Relaxed crystal structures

NaTaF6 (Fm-3m), relaxed in r2SCAN0:
{"group": "Fm-3m", "cell": {"a": 8.323}, "sites": [["Na", "4b", 0.5, 0.5, 0.5], ["Ta", "4a", 0, 0, 0], ["F", "24e", 0.2275, 0, 0]]}

KTaF6 (Fm-3m), relaxed in r2SCAN0:
{"group": "Fm-3m", "cell": {"a": 9.069}, "sites": [["K", "4b", 0.5, 0.5, 0.5], ["Ta", "4a", 0, 0, 0], ["F", "24e", 0.2089, 0, 0]]}

RbTaF6 (Fm-3m), relaxed in r2SCAN0:
{"group": "Fm-3m", "cell": {"a": 9.4}, "sites": [["Rb", "4b", 0.5, 0.5, 0.5], ["Ta", "4a", 0, 0, 0], ["F", "24e", 0.2016, 0, 0]]}

Tl2SiF6 (Fm-3m), relaxed in r2SCAN0:
{"group": "Fm-3m", "cell": {"a": 8.463}, "sites": [["Tl", "8c", 0.25, 0.25, 0.25], ["Si", "4a", 0, 0, 0], ["F", "24e", 0.1991, 0, 0]]}

KTaF6 (R-3), relaxed in r2SCAN0:
{"group": "R-3", "cell": {"a": 7.413, "c": 7.522}, "sites": [["K", "3b", 0, 0, 0.5], ["Ta", "3a", 0, 0, 0], ["F", "18f", 0.1661, 0.2304, 0.1493]]}

KTaF6 (P312), relaxed in r2SCAN0:
{"group": "P312", "cell": {"a": 5.566, "c": 5.656}, "sites": [["K", "1d", "1/3", "2/3", 0.5], ["Ta", "1a", 0, 0, 0], ["F", "6l", 0.2728, -0.0071, 0.1958]]}
